Relaxed structures from a DFT study of C on O's site in a stack of amorphous Al2O3 between TiN(001) electrodes with 5.2 more O per nm²

They can include metastable forms and reference structures, such as a clean host or a free molecule. Learned potentials proposed many of the starting structures, and made any amorphous part.

A periodic cell (Al68CN65O113Ti65, net moment 0.9 μB), relaxed in r2SCAN:
312
Lattice="10.79 0 0 0 10.79 0 0.1492 -0.0123 27.499" pbc="T T T"
Ti 8.819 4.164 0.01
N 0.965 0.544 0.127
N 5.144 1.323 0.141
N 9.304 2.179 0.12
N 2.662 2.984 0.138
N 6.795 3.825 0.122
N 0.166 4.616 0.096
Ti 2.304 5.031 0.064
N 4.317 5.47 0.086
N 8.475 6.355 0.103
Ti 10.617 6.852 0.076
Ti 8.056 8.487 0.055
N 7.621 10.465 0.132
N 1.83 7.161 0.23
N 5.936 7.961 0.183
N 10.113 8.846 0.176
N 3.488 9.619 0.198
N 8.868 4.239 2.119
N 6.381 5.902 2.15
N 9.702 0.106 2.196
Ti 0.977 0.54 2.226
N 3.066 0.921 2.202
Ti 5.14 1.347 2.203
N 7.211 1.753 2.186
Ti 9.296 2.144 2.201
N 0.58 2.582 2.172
Ti 2.678 2.975 2.219
N 4.724 3.405 2.219
Ti 6.771 3.801 2.199
Ti 0.166 4.612 2.187
N 2.242 5.063 2.179
Ti 4.327 5.472 2.233
Ti 8.444 6.328 2.183
N 10.538 6.741 2.18
N 3.896 7.558 2.219
Ti 5.921 7.983 2.215
N 8.037 8.407 2.171
N 1.408 9.242 2.218
Ti 3.485 9.646 2.233
N 5.551 10.058 2.202
Ti 7.621 10.494 2.225
Ti 1.859 7.167 2.252
Ti 10.125 8.866 2.252
Ti 9.701 0.102 4.33
N 0.987 0.512 4.328
Ti 3.069 0.924 4.349
N 5.144 1.337 4.322
Ti 7.218 1.757 4.329
N 9.29 2.169 4.317
Ti 0.573 2.585 4.335
N 2.651 2.997 4.326
N 6.797 3.829 4.314
Ti 8.873 4.253 4.275
N 0.159 4.66 4.314
Ti 2.233 5.069 4.306
N 4.31 5.485 4.337
Ti 6.388 5.898 4.305
N 8.458 6.323 4.309
Ti 10.53 6.735 4.289
N 1.817 7.15 4.345
N 5.968 7.979 4.328
Ti 8.047 8.398 4.298
N 10.118 8.816 4.346
Ti 1.396 9.226 4.334
N 3.478 9.638 4.335
Ti 5.56 10.055 4.343
N 7.632 10.474 4.333
Ti 4.728 3.412 4.351
Ti 3.889 7.561 4.364
Ti 0.98 0.492 6.437
Ti 5.148 1.323 6.422
Ti 9.305 2.169 6.444
Ti 2.631 2.996 6.428
Ti 6.822 3.835 6.443
N 8.878 4.253 6.413
Ti 0.148 4.683 6.431
Ti 8.485 6.336 6.436
N 10.521 6.739 6.44
Ti 6 7.99 6.424
Ti 3.476 9.632 6.428
Ti 7.651 10.465 6.439
N 9.709 0.093 6.457
N 3.064 0.92 6.484
N 7.225 1.75 6.468
N 0.575 2.591 6.481
N 4.719 3.411 6.478
N 2.226 5.075 6.471
Ti 4.301 5.497 6.454
N 6.392 5.91 6.46
Ti 1.772 7.151 6.455
N 3.894 7.564 6.494
N 8.047 8.403 6.469
Ti 10.102 8.805 6.467
N 1.394 9.222 6.471
N 5.562 10.051 6.473
N 6.779 3.817 8.442
N 1.025 0.514 8.494
N 5.138 1.334 8.493
N 9.316 2.165 8.487
N 2.649 2.981 8.504
N 0.169 4.689 8.537
N 4.307 5.501 8.505
N 8.44 6.372 8.498
N 1.782 7.137 8.487
N 5.994 7.979 8.506
N 10.088 8.808 8.537
N 3.484 9.628 8.497
N 7.639 10.474 8.543
Ti 3.066 0.892 8.698
Ti 7.227 1.721 8.723
Ti 0.618 2.567 8.733
Ti 4.694 3.359 8.66
Ti 8.908 4.235 8.726
Ti 6.443 5.949 8.713
Ti 3.906 7.598 8.665
Ti 2.166 5.107 8.758
Ti 1.404 9.201 8.816
Ti 5.55 10.048 8.753
Ti 9.758 0.111 8.896
Ti 8.004 8.446 8.886
Ti 10.44 6.784 8.997
O 7.169 1.959 10.504
O 4.86 3.632 10.51
O 2.496 5.172 10.534
O 6.205 5.676 10.506
O 3.887 7.325 10.534
O 1.563 9.003 10.521
O 5.506 9.942 10.547
O 10.001 0.176 10.571
O 3.135 0.911 10.609
O 0.644 2.597 10.618
C 8.607 4.248 10.597
O 10.134 6.927 10.712
Al 4.369 5.548 10.803
O 7.878 8.523 10.797
Al 6.708 3.848 10.977
Al 10.068 3.432 11.547
Al 2.617 8.107 11.588
Al 2.029 1.879 11.686
Al 4.369 0.132 11.757
Al 9.237 7.978 11.852
Al 6.824 9.629 11.952
Al 7.33 1.468 12.27
O 2.696 3.378 12.282
Al 1.937 4.994 12.33
Al 10.079 0.107 12.415
O 3.586 9.376 12.369
O 8.25 10.651 12.383
O 5.969 0.322 12.537
O 9.149 2.179 12.467
O 0.213 4.53 12.526
O 4.459 5.235 12.548
O 10.424 9.106 12.543
O 6.335 3.064 12.588
O 1.98 6.793 12.563
O 1.037 0.881 12.722
Al 4.477 3.307 12.768
O 3.97 1.456 12.956
O 6.04 8.558 13.233
O 8.609 7.767 13.524
Al 4.389 8.753 13.82
Al 9.308 2.443 14.225
Al 10.415 8.341 14.171
O 10.037 0.534 14.283
O 8.958 4.23 14.328
O 1.941 4.956 14.345
Al 4.812 5.634 14.33
Al 10.789 4.638 14.384
O 3.827 7.179 14.411
O 1.465 8.629 14.412
Al 0.975 1.249 14.518
O 4.416 3.856 14.544
O 6.547 6.106 14.516
O 10.706 6.545 14.454
Al 1.948 6.858 14.455
Al 7.114 7.948 14.529
Al 4.024 1.034 14.694
O 0.181 2.827 14.654
O 2.58 1.996 14.937
O 3.84 10.05 14.938
O 7.99 1.59 15.027
Al 2.803 3.686 15.285
Al 7.821 5.136 15.276
O 7.405 9.695 15.32
Al 8.849 10.688 15.425
O 9.87 9.063 15.706
Al 2.264 9.522 15.664
O 1.338 0.17 15.92
O 5.205 1.472 15.932
Al 6.747 2.272 15.985
O 1.516 6.857 16.225
O 6.08 7.957 16.197
O 6.959 3.973 16.274
O 8.677 6.335 16.315
Al 10.532 6.465 16.286
O 10.707 4.726 16.376
O 4.364 5.543 16.51
O 2.349 3.699 17.033
Al 6.896 9.349 16.982
Al 5.456 6.675 17.18
O 2.789 8.817 17.219
O 8.892 0.103 17.265
Al 0.609 3.634 17.522
Al 9.795 9.239 17.492
O 10.806 1.962 17.577
Al 1.319 0.689 17.66
O 6.957 1.9 17.743
O 3.282 0.869 17.826
Al 5.088 1.426 17.828
Al 1.715 7.436 17.837
Al 3.608 4.692 17.893
O 10.51 7.464 17.87
Al 8.275 6.731 18.004
O 8.138 8.506 17.962
O 0.552 9.884 18.048
O 5.662 10.194 18.006
Al 6.86 3.839 18.148
O 6.734 5.854 18.143
O 4.862 3.335 18.175
Al 4.136 9.241 18.221
Al 9.005 1.674 18.277
O 8.72 3.53 18.373
O 2.359 5.898 18.5
O 4.72 7.584 18.511
O 0.373 3.966 19.329
O 9.174 6.154 19.479
O 1.469 0.717 19.564
Al 3.2 1.019 19.622
O 1.433 7.857 19.645
Al 9.446 4.401 19.699
O 5.026 1.266 19.753
O 4.32 5.267 19.795
Al 0.937 9.788 19.799
O 3.727 9.899 19.823
O 6.62 3.783 19.907
Al 10.437 7.421 19.895
O 9.202 1.234 20.044
Al 4.851 3.357 20.141
Al 5.275 6.885 20.109
O 9.988 9.205 20.091
O 3.061 2.769 20.189
Al 2.757 6.284 20.182
Al 5.645 10.305 20.244
O 6.204 8.518 20.382
Al 1.526 3.477 20.627
Al 8.828 10.339 21.012
O 3.752 7.462 21.1
O 7.098 0.16 21.181
O 1.859 5.142 21.21
O 8.909 3.895 21.328
O 6.542 6.197 21.281
O 1.663 9.778 21.435
Al 6.904 4.382 21.534
Al 9.639 2.119 21.648
O 10.634 6.855 21.64
Al 3.387 9.169 21.618
Al 6.969 7.853 21.815
O 0.558 2.671 21.858
O 5.339 3.458 21.926
O 4.892 10.1 21.937
O 8.482 8.703 22.043
O 9.889 0.327 22.257
Al 0.928 5.765 22.533
Al 6.03 0.409 22.681
Al 0.66 10.449 22.741
Al 9.744 7.798 22.867
O 7.282 4.627 23.283
O 4.717 1.378 23.438
O 9.034 2.449 23.397
O 1.632 0.92 23.526
Al 4.498 3.324 23.535
O 2.756 3.526 23.465
O 6.407 7.742 23.51
O 0.226 8.871 23.498
O 3.039 9.43 23.48
Al 1.242 2.712 23.617
Al 9.009 4.32 23.629
O 0.135 4.573 23.608
O 1.999 6.72 23.567
O 9.005 6.451 23.719
O 4.684 5.287 23.794
O 7.33 10.636 23.798
Al 3.303 0.373 23.982
Al 6.282 5.954 23.959
Al 1.826 8.368 24.218
Al 8.53 1.075 24.429
Al 3.236 5.852 24.55
Al 6.949 9.054 24.625
O 0.687 2.874 25.435
O 4.87 3.315 25.401
O 9.717 0.252 25.452
O 9.195 4.527 25.516
Al 0.329 4.761 25.494
Al 8.746 6.475 25.506
O 3.768 7.29 25.504
O 7.447 1.816 25.601
O 6.9 6.022 25.611
O 8.226 8.296 25.61
O 5.667 9.718 25.607
O 3.252 0.76 25.666
O 2.134 5.09 25.692
O 10.627 6.559 25.745
O 1.575 9.095 25.747
Ti 4.887 3.364 27.106
Ti 9.855 0.104 27.205
Ti 3.983 7.542 27.245
Ti 7.33 1.721 27.323
Ti 0.747 2.514 27.264
Ti 5.648 10 27.34
Ti 3.235 0.91 27.373
Ti 6.475 5.909 27.456
Ti 1.559 9.263 27.457
